Relaxed surfaces of Mn3Al2B2 (P2/m)

Miller indices refer to the conventional cell with roughly a = 5.8 Å, b = 3.0 Å, c = 8.8 Å, beta = 98.5°. A slab's termination, or an adsorbate's site, needn't be the most stable one. Unless it was free, the lattice is the bulk crystal's, which may come from another functional.

A (10-1) slab (16 Al, 16 B and 24 Mn atoms), relaxed in r2SCAN:
56
Lattice="5.9394 0 0 2.9697 9.6571 0 0 0 24.294" pbc="T T F"
Al 4.455 6.17 7.142
Al 7.424 6.17 7.142
Mn 2.97 1.709 7.842
Mn 5.939 1.709 7.842
Al 4.455 9.121 7.865
Al 7.424 9.121 7.865
Mn 2.97 4.465 8.528
Mn 5.939 4.465 8.528
B 1.485 2.894 8.932
B 4.455 2.894 8.932
Mn 2.97 7.156 8.927
Mn 5.939 7.156 8.927
B 1.485 1.231 9.511
B 4.455 1.231 9.511
B 4.455 5.786 9.554
B 7.424 5.786 9.554
Mn 2.97 9.512 9.989
Mn 5.939 9.512 9.989
B 1.485 4.133 10.185
B 4.455 4.133 10.185
Mn 2.97 2.497 10.538
Mn 5.939 2.497 10.538
Al 4.455 7.652 10.999
Al 7.424 7.652 10.999
Mn 2.97 5.391 11.187
Mn 5.939 5.391 11.187
Al 1.485 0.754 11.869
Al 4.455 0.754 11.869
Al 1.485 3.544 12.425
Al 4.455 3.544 12.425
Mn 2.97 8.563 13.107
Mn 5.939 8.563 13.107
Al 4.455 6.302 13.295
Al 7.424 6.302 13.295
Mn 2.97 1.8 13.756
Mn 5.939 1.8 13.756
B 1.485 0.164 14.109
B 4.455 0.164 14.109
Mn 2.97 4.442 14.305
Mn 5.939 4.442 14.305
B 4.455 8.169 14.74
B 7.424 8.169 14.74
B 1.485 3.066 14.783
B 4.455 3.066 14.783
B 1.485 1.403 15.362
B 4.455 1.403 15.362
Mn 2.97 6.798 15.367
Mn 5.939 6.798 15.367
Mn 2.97 9.489 15.766
Mn 5.939 9.489 15.766
Al 4.455 4.833 16.429
Al 7.424 4.833 16.429
Mn 2.97 2.588 16.452
Mn 5.939 2.588 16.452
Al 4.455 7.784 17.152
Al 7.424 7.784 17.152

A (001) slab (16 Al, 16 B and 24 Mn atoms), relaxed in r2SCAN:
56
Lattice="5.9394 0 0 0 5.9078 0 0 0 31.3164" pbc="T T F"
Al 1.485 1.178 7.287
Al 4.455 1.178 7.287
Mn 0 3.147 8.124
Mn 2.97 3.147 8.124
Mn 0 5.728 8.953
Mn 2.97 5.728 8.953
B 1.485 4.118 9.318
B 4.455 4.118 9.318
Al 1.485 1.813 9.958
Al 4.455 1.813 9.958
B 1.485 5.397 10.532
B 4.455 5.397 10.532
Mn 0 3.795 10.937
Mn 2.97 3.795 10.937
Mn 0 0.559 11.778
Mn 2.97 0.559 11.778
B 1.485 4.843 12.21
B 4.455 4.843 12.21
Al 1.485 2.572 12.683
Al 4.455 2.572 12.683
B 1.485 0.233 13.4
B 4.455 0.233 13.4
Mn 0 4.512 13.808
Mn 2.97 4.512 13.808
Mn 0 1.351 14.336
Mn 2.97 1.351 14.336
Al 1.485 3.056 15.569
Al 4.455 3.056 15.569
Al 1.485 5.706 15.747
Al 4.455 5.706 15.747
Mn 0 1.503 16.98
Mn 2.97 1.503 16.98
Mn 0 4.25 17.509
Mn 2.97 4.25 17.509
B 1.485 2.621 17.917
B 4.455 2.621 17.917
Al 1.485 0.281 18.633
Al 4.455 0.281 18.633
B 1.485 3.918 19.106
B 4.455 3.918 19.106
Mn 0 2.295 19.539
Mn 2.97 2.295 19.539
Mn 0 4.967 20.38
Mn 2.97 4.967 20.38
B 1.485 3.365 20.785
B 4.455 3.365 20.785
Al 1.485 1.041 21.358
Al 4.455 1.041 21.358
B 1.485 4.644 21.999
B 4.455 4.644 21.999
Mn 0 3.033 22.363
Mn 2.97 3.033 22.363
Mn 0 5.614 23.192
Mn 2.97 5.614 23.192
Al 1.485 1.676 24.03
Al 4.455 1.676 24.03

A (101) slab (24 Al, 24 B and 36 Mn atoms), relaxed in r2SCAN:
84
Lattice="5.9394 0 0 2.9697 11.373 0 0 0 27.4096" pbc="T T F"
B 1.485 4.812 7.381
B 4.455 4.812 7.381
Al 4.455 8.092 7.845
Al 7.424 8.092 7.845
Mn 2.97 3.383 7.975
Mn 5.939 3.383 7.975
Mn 2.97 10.345 8.03
Mn 5.939 10.345 8.03
Al 1.485 1.175 8.093
Al 4.455 1.175 8.093
Mn 2.97 5.96 8.264
Mn 5.939 5.96 8.264
B 1.485 4.604 9.103
B 4.455 4.604 9.103
B 1.485 2.933 9.603
B 4.455 2.933 9.603
Mn 2.97 8.435 10.01
Mn 5.939 8.435 10.01
Mn 2.97 1.472 10.344
Mn 5.939 1.472 10.344
Al 4.455 10.543 10.279
Al 7.424 10.543 10.279
Al 4.455 6.414 10.38
Al 7.424 6.414 10.38
Mn 2.97 4.25 10.663
Mn 5.939 4.25 10.663
B 1.485 2.781 11.362
B 4.455 2.781 11.362
B 4.455 8.477 11.543
B 7.424 8.477 11.543
Mn 2.97 7.065 12.435
Mn 5.939 7.065 12.435
Al 1.485 0.743 12.476
Al 4.455 0.743 12.476
Mn 2.97 9.84 12.47
Mn 5.939 9.84 12.47
Al 1.485 4.923 12.746
Al 4.455 4.923 12.746
Mn 2.97 2.839 12.83
Mn 5.939 2.839 12.83
B 4.455 8.431 13.328
B 7.424 8.431 13.328
B 4.455 6.804 14.082
B 7.424 6.804 14.082
Mn 2.97 1.023 14.579
Mn 5.939 1.023 14.579
Al 4.455 10.312 14.664
Al 7.424 10.312 14.664
Al 1.485 3.119 14.934
Al 4.455 3.119 14.934
Mn 2.97 5.395 14.94
Mn 5.939 5.395 14.94
Mn 2.97 8.17 14.975
Mn 5.939 8.17 14.975
B 4.455 6.758 15.866
B 7.424 6.758 15.866
B 1.485 1.081 16.048
B 4.455 1.081 16.048
Mn 2.97 10.985 16.746
Mn 5.939 10.985 16.746
Al 4.455 8.821 17.03
Al 7.424 8.821 17.03
Mn 2.97 2.39 17.066
Mn 5.939 2.39 17.066
Al 1.485 4.692 17.131
Al 4.455 4.692 17.131
Mn 2.97 6.8 17.399
Mn 5.939 6.8 17.399
B 1.485 0.929 17.806
B 4.455 0.929 17.806
B 4.455 10.631 18.306
B 7.424 10.631 18.306
Mn 2.97 9.276 19.146
Mn 5.939 9.276 19.146
Al 1.485 2.687 19.317
Al 4.455 2.687 19.317
Mn 2.97 0.479 19.434
Mn 5.939 0.479 19.434
Mn 2.97 4.89 19.38
Mn 5.939 4.89 19.38
Al 4.455 7.143 19.564
Al 7.424 7.143 19.564
B 4.455 10.423 20.029
B 7.424 10.423 20.029

A (10-2) slab (24 Al, 24 B and 36 Mn atoms), relaxed in r2SCAN:
84
Lattice="5.9394 0 0 2.9697 13.4136 0 0 0 26.4185" pbc="T T F"
Mn 2.97 1.207 7.327
Mn 5.939 1.207 7.327
Mn 2.97 12.072 8.225
Mn 5.939 12.072 8.225
Al 1.485 5.566 8.319
Al 4.455 5.566 8.319
B 1.485 0.114 8.541
B 4.455 0.114 8.541
B 1.485 1.876 8.72
B 4.455 1.876 8.72
Al 4.455 10.048 8.676
Al 7.424 10.048 8.676
Mn 2.97 3.451 8.951
Mn 5.939 3.451 8.951
Mn 2.97 0.881 10.033
Mn 5.939 0.881 10.033
Al 4.455 7.852 10.112
Al 7.424 7.852 10.112
B 1.485 2.499 10.357
B 4.455 2.499 10.357
B 1.485 4.255 10.395
B 4.455 4.255 10.395
Mn 2.97 5.731 10.358
Mn 5.939 5.731 10.358
Al 4.455 12.162 10.491
Al 7.424 12.162 10.491
Mn 2.97 9.989 10.912
Mn 5.939 9.989 10.912
Mn 2.97 3.275 11.753
Mn 5.939 3.275 11.753
Al 1.485 1.072 12.157
Al 4.455 1.072 12.157
Mn 2.97 7.528 12.204
Mn 5.939 7.528 12.204
B 4.455 8.993 12.263
B 7.424 8.993 12.263
Al 1.485 5.43 12.427
Al 4.455 5.43 12.427
B 4.455 10.746 12.38
B 7.424 10.746 12.38
Mn 2.97 12.359 12.695
Mn 5.939 12.359 12.695
Mn 2.97 9.756 13.724
Mn 5.939 9.756 13.724
Al 1.485 3.271 13.992
Al 4.455 3.271 13.992
B 4.455 11.369 14.038
B 7.424 11.369 14.038
Mn 2.97 1.173 14.215
Mn 5.939 1.173 14.215
B 4.455 13.121 14.155
B 7.424 13.121 14.155
Al 4.455 7.63 14.262
Al 7.424 7.63 14.262
Mn 2.97 5.426 14.665
Mn 5.939 5.426 14.665
Mn 2.97 12.126 15.507
Mn 5.939 12.126 15.507
Al 4.455 9.953 15.927
Al 7.424 9.953 15.927
B 1.485 4.446 16.023
B 4.455 4.446 16.023
Mn 2.97 2.971 16.06
Mn 5.939 2.971 16.06
B 1.485 6.202 16.062
B 4.455 6.202 16.062
Al 1.485 0.849 16.306
Al 4.455 0.849 16.306
Mn 2.97 7.821 16.385
Mn 5.939 7.821 16.385
Mn 2.97 5.251 17.468
Mn 5.939 5.251 17.468
B 4.455 6.825 17.699
B 7.424 6.825 17.699
Al 4.455 12.067 17.743
Al 7.424 12.067 17.743
B 4.455 8.587 17.878
B 7.424 8.587 17.878
Al 1.485 3.135 18.1
Al 4.455 3.135 18.1
Mn 2.97 10.043 18.194
Mn 5.939 10.043 18.194
Mn 2.97 7.495 19.092
Mn 5.939 7.495 19.092
